Relaxed surfaces of Nb4SiC3 (P63/mmc)

Miller indices refer to the conventional cell with roughly a = 3.2 Å, c = 23.0 Å. A slab's termination, or an adsorbate's site, needn't be the most stable one. Unless it was free, the lattice is the bulk crystal's, which may come from another functional.

A (10-18) slab (36 C, 48 Nb and 12 Si atoms), relaxed in r2SCAN:
96
Lattice="3.1911 0 0 0 31.7776 0 0 0 26.3951" pbc="T T F"
C 0 0.146 7.287
Si 1.596 20.507 7.635
Nb 1.596 7.586 7.722
Nb 1.596 23.176 7.743
C 0 8.964 7.755
Nb 0 29.948 7.976
Nb 1.596 10.534 8.28
C 0 27.82 8.316
Nb 1.596 0.706 8.416
C 0 12.072 8.358
Si 1.596 3.471 8.619
C 0 15.204 8.749
Nb 1.596 13.571 8.778
Nb 0 25.81 8.822
Nb 1.596 16.596 9.011
Si 0 18.824 9.039
C 0 23.497 9.044
C 1.596 30.388 9.282
Nb 0 5.48 9.53
C 1.596 6.986 9.72
Nb 0 21.363 9.658
Nb 1.596 28.186 9.866
Nb 0 8.532 10.048
C 1.596 25.988 10.244
C 1.596 10.163 10.315
Si 0 1.632 10.557
Nb 1.596 23.783 10.638
Nb 0 11.718 10.666
Nb 0 30.644 10.798
C 1.596 13.272 10.862
Nb 0 14.768 11.064
C 1.596 21.593 11.102
C 0 28.549 11.407
Nb 1.596 3.589 11.486
Si 1.596 16.819 11.491
Nb 1.596 19.439 11.473
C 0 5.077 11.64
Nb 0 26.325 11.847
Nb 1.596 6.646 11.908
C 0 8.195 12.248
C 0 24.093 12.225
Nb 1.596 9.758 12.505
Nb 0 21.852 12.619
Si 1.596 31.407 12.741
C 0 11.327 12.826
Nb 1.596 28.74 12.896
Nb 1.596 12.831 13.024
C 0 19.646 12.975
Nb 0 1.642 13.371
C 1.596 26.605 13.42
Nb 0 17.511 13.499
C 1.596 3.146 13.569
Si 0 14.843 13.654
Nb 1.596 24.399 13.776
Nb 0 4.715 13.89
C 1.596 6.278 14.147
C 1.596 22.158 14.17
Nb 0 7.827 14.487
Nb 1.596 19.926 14.548
C 1.596 9.396 14.755
Nb 0 10.884 14.909
Nb 0 26.812 14.922
Si 0 29.431 14.904
C 1.596 17.702 14.988
C 0 24.657 15.293
Nb 1.596 31.482 15.331
C 0 1.201 15.533
Nb 1.596 15.607 15.597
Nb 1.596 2.755 15.729
Si 1.596 12.841 15.838
Nb 0 22.467 15.758
C 0 4.31 16.08
C 0 20.263 16.151
Nb 1.596 5.941 16.347
Nb 0 18.065 16.529
C 0 7.487 16.675
Nb 1.596 24.888 16.737
Nb 1.596 8.993 16.865
C 0 15.863 17.113
C 1.596 22.754 17.352
Si 1.596 27.427 17.356
Nb 0 29.655 17.385
Nb 0 0.902 17.617
Nb 1.596 20.441 17.574
C 1.596 31.047 17.646
Si 0 11.002 17.776
C 1.596 2.401 18.037
Nb 0 13.767 17.979
Nb 0 3.939 18.115
C 1.596 18.43 18.08
Nb 1.596 16.302 18.419
C 1.596 5.509 18.64
Nb 0 6.887 18.673
Nb 0 23.075 18.652
Si 0 25.744 18.76
C 1.596 14.328 19.108

A (10-14) slab (30 C, 40 Nb and 10 Si atoms), relaxed in r2SCAN with the first 35 atoms held:
80
Lattice="3.1911 0 0 0 25.3618 0 0 0 28.8608" pbc="T T F"
C 0 13.406 11.835
Nb 1.596 11.865 12.113
C 1.596 20.22 12.065
C 0 10.272 12.365
C 0 22.953 12.365
Nb 1.596 8.679 12.617
C 1.596 0.323 12.664
C 0 7.138 12.894
Si 0 3.53 13.194
Nb 1.596 5.672 13.207
Nb 1.596 18.353 13.207
Nb 0 20.958 13.446
Nb 1.596 23.743 13.771
Nb 0 0.986 14.009
Nb 0 13.667 14.009
Si 1.596 15.809 14.023
C 1.596 12.201 14.323
Nb 0 10.66 14.6
C 0 19.016 14.552
C 1.596 9.067 14.852
C 1.596 21.748 14.852
Nb 0 7.474 15.104
C 0 24.481 15.152
C 1.596 5.933 15.381
Si 1.596 2.325 15.681
Nb 0 4.467 15.695
Nb 0 17.148 15.695
Nb 1.596 19.753 15.933
Nb 0 22.538 16.258
Nb 1.596 12.463 16.496
Si 0 14.605 16.51
Nb 1.596 25.144 16.496
C 0 10.997 16.81
C 1.596 17.811 17.039
Nb 1.596 9.456 17.087
C 0 25.299 7.708
Nb 1.596 20.733 8.371
Si 1.596 18.196 8.584
Nb 0 23.485 8.589
Nb 1.596 0.621 8.838
Nb 0 16.038 9.197
C 1.596 14.62 9.288
C 0 21.377 9.556
Nb 0 13.053 9.774
C 1.596 11.487 9.862
C 1.596 24.141 9.877
C 0 1.602 10.203
Nb 0 9.962 10.288
C 1.596 8.379 10.352
Si 1.596 4.796 10.552
Nb 0 19.493 10.746
Nb 0 6.956 10.752
Nb 1.596 22.159 10.956
Nb 0 24.907 11.345
Nb 1.596 2.228 11.45
Si 0 17.023 11.502
Nb 1.596 14.884 11.602
C 0 20.558 17.33
C 0 7.857 17.357
Nb 1.596 6.279 17.552
C 1.596 23.277 17.663
C 0 4.745 17.867
Nb 1.596 3.253 18.101
Si 0 1.117 18.216
Nb 1.596 15.938 18.341
Nb 0 18.518 18.296
Nb 1.596 21.396 18.664
Nb 0 11.172 18.949
Nb 0 24.022 18.977
Si 1.596 13.346 19.186
C 0 16.741 19.32
Nb 0 8.171 19.417
C 1.596 9.759 19.351
C 1.596 6.647 19.829
Nb 0 5.086 19.921
C 0 22.019 20.153
C 1.596 3.52 20.418
Nb 0 2.102 20.512
Si 1.596 25.291 21.062
Nb 1.596 22.777 21.268

A (10-13) slab (30 C, 40 Nb and 10 Si atoms), relaxed in r2SCAN with the first 41 atoms held:
80
Lattice="3.1911 0 0 1.5956 24.2849 0 0 0 30.3438" pbc="T T F"
C 1.596 10.96 11.727
Nb 3.191 9.456 12.161
C 1.596 7.897 12.574
Nb 3.191 16.021 12.585
Nb 1.596 18.638 12.555
Nb 3.191 21.441 12.593
Nb 1.596 24.057 12.564
Nb 3.191 6.338 12.988
C 1.596 4.833 13.422
Si 3.191 13.575 13.657
Nb 3.191 3.407 13.884
Nb 1.596 11.443 13.862
C 1.596 16.819 13.855
C 3.191 19.568 13.873
C 1.596 22.316 13.891
Si 1.596 1.275 14.09
C 3.191 10.017 14.324
Nb 1.596 8.512 14.758
C 3.191 6.953 15.172
Nb 1.596 15.078 15.183
Nb 3.191 17.694 15.153
Nb 1.596 20.497 15.191
Nb 3.191 23.114 15.161
Nb 1.596 5.394 15.586
C 3.191 3.89 16.019
Si 1.596 12.631 16.254
Nb 1.596 2.464 16.481
Nb 3.191 10.499 16.46
C 3.191 15.875 16.452
C 1.596 18.624 16.471
C 3.191 21.373 16.489
Si 3.191 0.332 16.687
C 1.596 9.073 16.922
Nb 3.191 7.569 17.356
C 1.596 6.01 17.769
Nb 3.191 14.134 17.78
Nb 1.596 16.751 17.75
Nb 3.191 19.554 17.789
Nb 1.596 22.17 17.759
Nb 3.191 4.451 18.183
C 1.596 2.946 18.617
Nb 3.191 17.875 7.582
Si 3.191 15.401 8.059
C 1.596 18.754 8.613
Nb 1.596 13.303 8.82
C 3.191 11.902 9.06
Nb 1.596 10.398 9.712
C 3.191 8.847 9.964
Nb 1.596 16.874 9.995
Nb 3.191 19.498 10.012
Nb 1.596 22.279 10.209
Nb 1.596 7.373 10.542
C 3.191 5.798 10.77
Si 1.596 14.514 11.007
C 3.191 17.744 11.23
C 3.191 23.263 11.211
Nb 1.596 4.426 11.316
Nb 3.191 12.409 11.338
C 1.596 20.508 11.278
Si 3.191 2.24 11.369
Nb 3.191 1.505 19.005
Nb 1.596 9.484 19.029
Si 3.191 11.665 18.987
C 1.596 14.889 18.991
C 3.191 17.665 19.07
C 1.596 20.437 19.11
Si 3.191 23.673 19.337
C 3.191 8.11 19.574
Nb 1.596 6.537 19.802
Nb 3.191 15.969 20.285
Nb 3.191 21.312 20.317
C 3.191 5.066 20.381
Nb 1.596 18.535 20.463
Nb 1.596 3.519 20.631
C 3.191 2.019 21.28
C 1.596 16.674 21.387
Nb 1.596 0.619 21.517
C 3.191 19.519 21.744
Si 1.596 22.822 22.284
Nb 1.596 20.368 22.766

A (10-14) slab (30 C, 40 Nb and 10 Si atoms), relaxed in r2SCAN with the first 29 atoms held:
80
Lattice="3.1911 0 0 0 25.3618 0 0 0 28.0592" pbc="T T F"
Nb 0 18.549 11.801
Nb 1.596 21.334 12.126
Nb 0 11.258 12.365
Si 1.596 13.4 12.378
Nb 0 23.939 12.365
C 1.596 9.792 12.678
C 0 16.606 12.908
Nb 0 8.251 12.955
C 1.596 6.658 13.207
C 1.596 19.339 13.207
Nb 0 5.065 13.459
C 0 22.072 13.507
C 1.596 3.524 13.737
Si 1.596 25.278 14.036
Nb 0 2.058 14.05
Nb 0 14.739 14.05
Nb 1.596 17.344 14.288
Nb 0 20.129 14.614
Nb 1.596 10.054 14.852
Si 0 12.195 14.866
Nb 1.596 22.735 14.852
C 0 8.588 15.165
Nb 1.596 7.047 15.443
C 1.596 15.402 15.395
C 0 5.454 15.695
C 0 18.134 15.695
Nb 1.596 3.86 15.947
C 1.596 20.867 15.994
C 0 2.319 16.224
Si 1.596 15.705 7.428
Nb 0 13.57 7.506
C 1.596 12.145 7.635
Nb 0 10.603 8.144
C 1.596 9.051 8.242
C 1.596 5.954 8.737
Nb 0 7.542 8.669
C 0 24.315 8.681
Si 1.596 2.377 8.875
Nb 0 4.551 9.122
Nb 0 17.085 9.074
Nb 1.596 19.776 9.506
Nb 0 22.569 9.737
Nb 1.596 25.127 9.657
Si 0 14.637 9.801
Nb 1.596 12.5 9.934
C 0 10.994 10.186
C 1.596 17.816 10.381
Nb 1.596 9.455 10.514
C 0 7.869 10.721
C 0 20.5 10.685
Nb 1.596 6.272 11.03
C 1.596 23.297 10.973
C 0 4.73 11.244
Si 0 1.131 11.446
Nb 1.596 3.271 11.562
Nb 1.596 15.92 11.572
Nb 1.596 0.843 16.458
Nb 1.596 13.509 16.488
Si 0 24.069 16.544
Nb 0 16.135 16.778
Nb 1.596 18.956 17.09
Nb 0 8.764 17.313
Nb 0 21.607 17.309
Si 1.596 10.904 17.435
C 1.596 7.348 17.707
Nb 0 5.761 17.769
C 0 14.157 17.892
C 1.596 4.239 18.197
C 1.596 16.942 18.17
Nb 0 2.672 18.286
C 0 19.717 18.49
C 1.596 1.102 18.769
Nb 0 25.045 18.854
Nb 0 12.391 19.048
Si 1.596 22.884 19.443
Nb 1.596 14.985 19.451
Nb 0 17.591 19.458
Nb 1.596 20.351 19.686
C 1.596 12.976 20.139
C 0 15.882 20.452

A (10-16) slab (30 C, 40 Nb and 10 Si atoms), relaxed in r2SCAN with the first 32 atoms held:
80
Lattice="3.1911 0 0 0 28.2129 0 0 0 25.6197" pbc="T T F"
Nb 1.596 21.186 10.711
C 0 25.977 10.775
C 1.596 19.079 11.458
Nb 0 23.87 11.522
Si 1.596 0.827 11.862
C 1.596 4.431 12.203
Nb 0 5.997 12.202
C 1.596 7.609 12.234
Nb 0 12.286 12.216
C 0 21.716 12.234
Nb 1.596 26.393 12.216
Nb 0 2.933 12.253
Nb 0 9.222 12.267
C 1.596 10.788 12.266
Nb 1.596 17.039 12.253
Si 1.596 14.392 12.607
Nb 0 19.562 12.947
C 1.596 24.353 13.011
C 0 17.455 13.693
Nb 1.596 22.246 13.758
Si 0 27.416 14.098
C 0 2.807 14.439
Nb 1.596 4.373 14.438
Nb 1.596 1.309 14.489
C 0 5.985 14.47
Nb 1.596 7.598 14.503
C 0 9.164 14.502
Nb 1.596 10.662 14.452
Nb 0 15.415 14.489
C 1.596 20.092 14.47
Nb 0 24.768 14.452
Si 0 12.768 14.843
Si 1.596 4.054 7.264
C 1.596 7.686 7.693
Si 1.596 17.699 7.714
Nb 0 6.231 7.84
C 1.596 10.844 7.768
C 1.596 14.039 7.751
Nb 0 9.268 7.915
Nb 0 12.399 7.949
Nb 0 15.453 7.921
Nb 1.596 20.246 7.911
C 0 24.795 7.938
Nb 1.596 1.399 7.986
Nb 0 22.926 8.609
C 1.596 27.662 8.63
Nb 1.596 25.482 9.098
C 0 20.664 9.208
Si 0 2.426 9.589
Nb 1.596 4.544 10.008
C 0 6.044 9.963
Nb 1.596 7.592 10.014
C 0 9.228 9.995
C 0 12.382 10.031
Nb 0 18.591 10.038
C 1.596 23.335 9.994
Nb 0 28.013 10.001
Nb 1.596 10.823 10.074
Nb 1.596 13.889 10.064
Si 0 16.022 10.36
Nb 1.596 18.008 15.211
C 0 22.747 15.273
Nb 0 20.629 15.937
C 1.596 15.836 15.97
Nb 0 2.786 16.55
Nb 0 5.927 16.569
Nb 0 8.961 16.638
Nb 1.596 23.074 16.624
Nb 0 27.943 16.576
C 1.596 4.348 16.718
Si 1.596 25.697 16.744
C 1.596 1.149 16.772
C 1.596 7.497 16.782
C 0 18.531 16.772
Nb 1.596 13.769 16.895
Si 1.596 11.059 17.251
Nb 0 16.307 17.309
C 1.596 21.085 17.42
C 0 14.386 18.002
Nb 1.596 19.154 17.991

A (10-15) slab (30 C, 40 Nb and 10 Si atoms), relaxed in r2SCAN with the first 26 atoms held:
80
Lattice="3.1911 0 0 1.5956 26.6825 0 0 0 26.1904" pbc="T T F"
Nb 3.191 9.585 11.039
Si 1.596 4.405 11.133
C 1.596 8.025 11.171
Nb 1.596 25.907 11.228
Nb 3.191 6.536 11.347
C 3.191 21.127 11.565
Nb 1.596 1.796 11.708
C 1.596 23.82 12.118
Nb 3.191 19.162 12.529
C 3.191 26.513 12.672
Nb 1.596 14.422 12.89
Nb 1.596 21.733 13.009
C 3.191 12.933 13.066
Si 3.191 16.553 13.103
Nb 1.596 11.373 13.198
C 3.191 9.763 13.3
Nb 1.596 8.154 13.403
Si 3.191 2.973 13.497
C 3.191 6.594 13.535
Nb 3.191 24.476 13.592
Nb 1.596 5.105 13.711
C 1.596 19.696 13.929
Nb 3.191 0.365 14.072
C 3.191 22.389 14.482
Nb 1.596 17.73 14.893
C 1.596 25.082 15.036
C 1.596 26.517 7.603
Nb 3.191 21.987 7.935
Si 3.191 19.437 7.954
C 1.596 2.677 8.12
C 3.191 15.809 8.291
Nb 1.596 17.229 8.342
Nb 1.596 24.72 8.419
Si 3.191 5.927 8.59
C 3.191 12.641 8.572
Nb 1.596 14.199 8.63
Nb 1.596 0.639 8.688
C 3.191 9.502 8.758
Nb 1.596 11.084 8.838
Nb 1.596 8.056 9.024
Nb 3.191 3.266 9.209
C 1.596 22.504 9.186
C 3.191 25.235 9.766
Nb 1.596 20.508 10.182
C 3.191 1.296 10.307
Nb 3.191 15.846 10.611
C 1.596 14.342 10.712
Si 1.596 17.984 10.731
Nb 3.191 23.129 10.657
C 1.596 11.2 10.919
Nb 3.191 12.793 10.873
Nb 3.191 12.981 15.252
C 1.596 11.502 15.434
Nb 3.191 20.352 15.382
Nb 3.191 9.947 15.507
Si 1.596 15.108 15.571
Nb 3.191 6.739 15.724
C 1.596 8.332 15.667
Si 1.596 1.538 15.88
C 1.596 5.186 15.895
Nb 1.596 23.052 15.936
Nb 3.191 3.683 15.99
C 3.191 18.257 16.333
Nb 3.191 25.679 16.43
C 1.596 21.013 16.89
C 3.191 23.679 17.43
Nb 3.191 16.306 17.478
Nb 1.596 11.48 17.564
Nb 1.596 18.864 17.636
Nb 1.596 8.457 17.744
C 3.191 10.041 17.822
Nb 1.596 5.341 17.973
C 3.191 6.901 18.024
Si 3.191 13.626 18.01
Nb 3.191 21.622 18.12
Nb 1.596 2.309 18.263
C 3.191 3.731 18.313
C 1.596 17.025 18.523
Si 3.191 0.097 18.629
Nb 1.596 24.24 18.69

A (10-16) slab (30 C, 40 Nb and 10 Si atoms), relaxed in r2SCAN:
80
Lattice="3.1911 0 0 0 28.2129 0 0 0 25.2775" pbc="T T F"
C 1.596 15.704 7.578
Si 1.596 25.783 7.648
Nb 0 20.429 7.664
C 1.596 1.205 8.097
Si 1.596 11.189 8.085
C 1.596 4.351 8.212
C 1.596 7.523 8.169
Nb 0 27.958 8.218
Nb 0 2.782 8.34
Nb 0 8.939 8.306
Nb 1.596 13.839 8.255
C 0 18.538 8.27
Nb 1.596 23.156 8.256
Nb 0 5.906 8.393
Nb 0 16.393 8.748
C 1.596 21.054 8.901
C 0 14.206 9.604
Nb 1.596 18.942 9.766
Si 0 24.121 9.941
C 0 27.76 10.338
Nb 1.596 1.099 10.411
C 0 2.731 10.423
Nb 0 12.105 10.376
C 1.596 16.845 10.426
Nb 0 21.489 10.398
Nb 1.596 26.25 10.364
Nb 1.596 4.325 10.519
C 0 5.886 10.485
Nb 1.596 7.383 10.51
Si 0 9.518 10.719
Nb 1.596 14.722 11.091
C 0 19.474 11.233
C 1.596 12.572 11.791
Nb 0 17.367 11.979
Si 1.596 22.568 12.205
C 1.596 26.158 12.531
C 1.596 1.112 12.639
Nb 1.596 10.516 12.61
C 0 15.219 12.639
Nb 0 24.663 12.608
Nb 0 27.726 12.581
Nb 0 2.711 12.697
C 1.596 4.28 12.747
Nb 0 5.775 12.669
Nb 1.596 19.922 12.667
Si 1.596 7.87 13.073
Nb 0 13.07 13.299
C 1.596 17.866 13.487
C 0 10.964 14.045
Nb 1.596 15.716 14.187
Si 0 20.92 14.559
Nb 1.596 23.055 14.767
C 0 24.552 14.792
Nb 1.596 26.112 14.758
Nb 1.596 1.126 14.866
C 0 2.677 14.94
Nb 1.596 4.188 14.914
Nb 0 8.949 14.879
C 1.596 13.593 14.851
Nb 0 18.333 14.901
C 0 27.706 14.855
Si 0 6.317 15.336
Nb 1.596 11.496 15.511
C 0 16.232 15.674
C 1.596 9.384 16.377
Nb 0 14.045 16.53
Nb 0 24.532 16.884
Nb 0 27.656 16.937
Nb 1.596 7.282 17.022
C 0 11.899 17.008
Nb 1.596 16.599 17.023
Nb 0 21.499 16.971
Nb 0 2.48 17.06
C 1.596 22.915 17.108
C 1.596 26.087 17.065
C 1.596 1.02 17.18
Si 1.596 19.249 17.192
Si 1.596 4.655 17.629
Nb 0 10.009 17.614
C 1.596 14.734 17.7

A (10-17) slab (30 C, 40 Nb and 10 Si atoms), relaxed in r2SCAN with the first 29 atoms held:
80
Lattice="3.1911 0 0 1.5956 29.9208 0 0 0 25.1457" pbc="T T F"
C 3.191 23.776 10.635
Nb 1.596 13.886 10.706
C 3.191 15.447 10.821
Nb 1.596 16.945 10.883
Nb 1.596 28.548 11.057
Nb 3.191 21.682 11.276
Si 3.191 19.016 11.431
C 1.596 26.347 11.607
Si 1.596 3.758 11.782
Nb 1.596 1.091 11.938
Nb 1.596 24.146 12.156
Nb 3.191 5.828 12.33
C 1.596 7.326 12.392
Nb 3.191 8.888 12.507
C 3.191 28.919 12.578
C 1.596 10.493 12.661
C 1.596 21.989 12.743
Nb 3.191 12.099 12.814
C 1.596 13.66 12.93
Nb 3.191 15.158 12.992
Nb 3.191 26.762 13.165
Nb 1.596 19.896 13.384
Si 1.596 17.229 13.539
C 3.191 24.56 13.715
Si 3.191 1.971 13.891
Nb 1.596 29.225 14.046
Nb 3.191 22.359 14.264
Nb 1.596 4.042 14.438
C 3.191 5.54 14.5
Si 1.596 7.311 7.441
C 1.596 29.627 7.527
Nb 1.596 4.597 7.965
C 1.596 10.91 8.137
Nb 3.191 9.444 8.175
Nb 1.596 27.698 8.206
C 1.596 2.594 8.435
C 1.596 14.064 8.433
Nb 3.191 12.473 8.466
C 1.596 17.265 8.622
C 1.596 25.537 8.615
Nb 1.596 0.353 8.695
Nb 3.191 15.611 8.717
Nb 3.191 18.665 8.918
Si 1.596 20.915 8.94
Nb 1.596 23.531 9.252
C 3.191 28.111 9.51
Si 3.191 5.502 9.646
Nb 3.191 2.838 9.829
Nb 3.191 25.908 10.076
Nb 1.596 7.595 10.213
C 3.191 9.102 10.276
C 3.191 0.771 10.448
Nb 1.596 10.652 10.441
C 3.191 12.284 10.538
Nb 1.596 7.109 14.586
C 1.596 27.138 14.72
C 3.191 8.704 14.775
Nb 1.596 10.344 14.879
C 3.191 20.205 14.904
C 3.191 11.888 15.042
Nb 1.596 13.391 15.113
Nb 1.596 24.961 15.207
Nb 3.191 18.109 15.506
Si 3.191 15.477 15.708
C 1.596 22.787 15.873
Nb 3.191 27.356 16.085
Nb 1.596 20.533 16.295
Si 1.596 0.051 16.391
Nb 3.191 2.317 16.404
Nb 3.191 5.379 16.6
C 1.596 3.721 16.699
C 3.191 25.296 16.721
Nb 3.191 8.515 16.846
C 1.596 6.927 16.879
C 1.596 18.444 16.888
Nb 3.191 11.547 17.147
Nb 3.191 23.322 17.137
C 1.596 10.08 17.182
Nb 1.596 16.395 17.386
Si 1.596 13.691 17.874
